Relaxed point defects in GaGeTe (R-3m)

Each is one defect in a periodic cell, named by the atoms that it adds and removes. Nearby atoms may have rearranged, and its site needn't be the most stable one. Unless it was free, the lattice is the bulk crystal's, which may come from another functional.

Te in place of one Ga atom (Ga15Ge16Te17, charge +1), relaxed in r2SCAN+rVV10:
48
Lattice="2.0248 -10.5212 0 -10.1241 -3.5071 0 0 -4.6761 -11.6912" pbc="T T T"
Te -4.062 -16.338 -9.953
Te -6.065 -12.832 -9.964
Te -4.05 -9.326 -9.964
Te -0.003 -9.311 -9.974
Te -8.102 -16.35 -9.933
Te -1.999 -12.861 -9.931
Te -8.09 -9.324 -9.946
Te -2.03 -5.807 -9.932
Ga -8.096 -13.993 -8.716
Ga -4.039 -14.003 -8.697
Ga -6.057 -10.501 -8.698
Ga -2.018 -10.508 -8.717
Ga -8.093 -6.998 -8.682
Ga -4.061 -6.989 -8.704
Ga 0.012 -6.976 -8.695
Ga 0.024 -14.012 -8.645
Ge -8.102 -14.025 -6.283
Ge -4.044 -14.02 -6.266
Ge -6.06 -10.523 -6.266
Ge -2.029 -10.534 -6.285
Ge -4.054 -7.006 -6.274
Ge 0.003 -7.053 -6.25
Ge -8.067 -6.999 -6.237
Ge -2.047 -3.49 -6.198
Ge -6.069 -15.18 -5.481
Ge -8.071 -11.702 -5.476
Ge -4.038 -11.697 -5.459
Ge -6.051 -8.198 -5.463
Ge -2.039 -8.205 -5.494
Ge 0.019 -4.694 -5.524
Ge 0.007 -11.667 -5.446
Ge -4.064 -4.689 -5.443
Ga -8.066 -11.794 -3.051
Ga -2.065 -8.264 -3.077
Ga -8.08 -4.639 -3.064
Ga -4.048 -11.709 -3.025
Ga -0.031 -11.632 -3.008
Ga -5.996 -8.19 -3.035
Ga -4.157 -4.693 -3.013
Te -0.059 -4.684 -2.733
Te -0.028 -9.296 -1.761
Te -6.032 -12.868 -1.733
Te -7.839 -9.533 -1.658
Te -4.035 -9.415 -1.728
Te -6.158 -5.877 -1.747
Te -4.029 -2.362 -1.746
Te -2.392 -6.123 -1.629
Te 0.048 -1.921 -1.59
